Relaxed surfaces of GeO2 (Ibam)

Miller indices refer to the conventional cell with roughly a = 5.1 Å, b = 11.3 Å, c = 9.7 Å. A slab's termination, or an adsorbate's site, needn't be the most stable one. Unless it was free, the lattice is the bulk crystal's, which may come from another functional.

A (110) slab (18 Ge and 36 O atoms), relaxed in r2SCAN:
54
Lattice="7.8498 0 0 -1.9337 7.6079 0 0 0 27.0142" pbc="T T F"
O 5.531 2.222 7.236
O -0.256 4.34 7.323
O 2.164 5.927 7.704
Ge 7.001 2.859 8.033
O 4.805 6.939 8.017
O 0.453 1.694 8.159
Ge 0.627 5.419 8.37
O -0.229 6.876 8.734
Ge 4.677 2.211 8.813
Ge 3.27 6.732 8.814
Ge 0.212 0.112 8.861
O 3.183 3.074 8.9
O 4.443 0.585 9.389
O 6.081 3.027 9.565
O 0.953 4.479 9.833
Ge 2.64 4.139 10.18
O 3.497 5.664 10.192
O 7.564 0.232 10.538
O 2.945 3.312 11.665
Ge -1.522 7.231 12.01
O 2.051 0.198 12.096
O 6.301 5.489 12.083
O 4.619 0.658 12.8
O 6.447 2.873 13.025
O 7.391 0.236 13.396
Ge 2.852 3.759 13.353
Ge 3.004 0.672 13.476
Ge 5.966 4.489 13.479
Ge 6.029 1.286 13.602
O 1.487 4.806 13.561
O 4.278 4.58 13.919
O 2.618 2.236 14.162
O 0.821 7.236 14.85
O -0.997 5.037 14.883
Ge 0.682 5.505 14.946
O 5.577 1.274 15.293
O 1.452 4.988 16.417
Ge 6.456 1.18 16.776
O -0.127 2.386 16.766
O 5.269 7.237 17.122
O 4.528 4.237 17.387
O 2.566 2.047 17.569
O 5.289 1.441 18.056
Ge 0.963 2.429 18.144
Ge 4.084 2.676 18.142
Ge 1.217 5.442 18.095
O 0.032 6.681 18.222
Ge -1.591 7.151 18.586
O 2.693 6.066 18.791
O 0.787 3.968 18.94
Ge 4.142 5.089 18.919
O 0.454 1.158 19.254
O 5.43 6.028 19.63
O 3.885 3.509 19.718

A (011) slab (12 Ge and 24 O atoms), relaxed in r2SCAN with the first 16 atoms held:
36
Lattice="5.13 0 0 2.565 7.4189 0 0 0 27.6562" pbc="T T F"
Ge 4.471 1.439 11.394
O 1.059 1.696 11.613
O 6.632 7.236 11.887
Ge 2.565 5.854 11.996
O 6.632 4.472 12.105
O 3.624 2.593 12.38
Ge 1.906 2.85 12.599
O 3.628 5.962 13.378
O 1.502 2.616 14.278
Ge 3.224 5.728 15.057
O 6.636 5.985 15.277
O 3.628 4.106 15.551
Ge 2.565 2.724 15.66
O 3.628 1.342 15.769
O 4.071 6.882 16.044
Ge 5.789 7.139 16.263
O 5.833 2.842 7.246
O 4.482 4.979 8.079
O 7.058 5.817 8.116
Ge 6.098 4.361 8.189
O 1.474 0.333 8.518
Ge 0.73 1.886 8.762
Ge 3.483 6.13 8.875
O 4.34 1.575 9.64
O 1.474 3.326 9.555
O 3.59 5.815 10.588
O 1.54 2.763 17.068
O 5.92 7.003 18.017
O 3.656 5.252 18.102
Ge 1.647 2.448 18.781
Ge 4.4 6.692 18.894
O 1.091 0.826 19.138
O 3.202 2.761 19.54
Ge 4.162 4.217 19.468
O 5.778 3.599 19.577
O 4.427 5.736 20.411
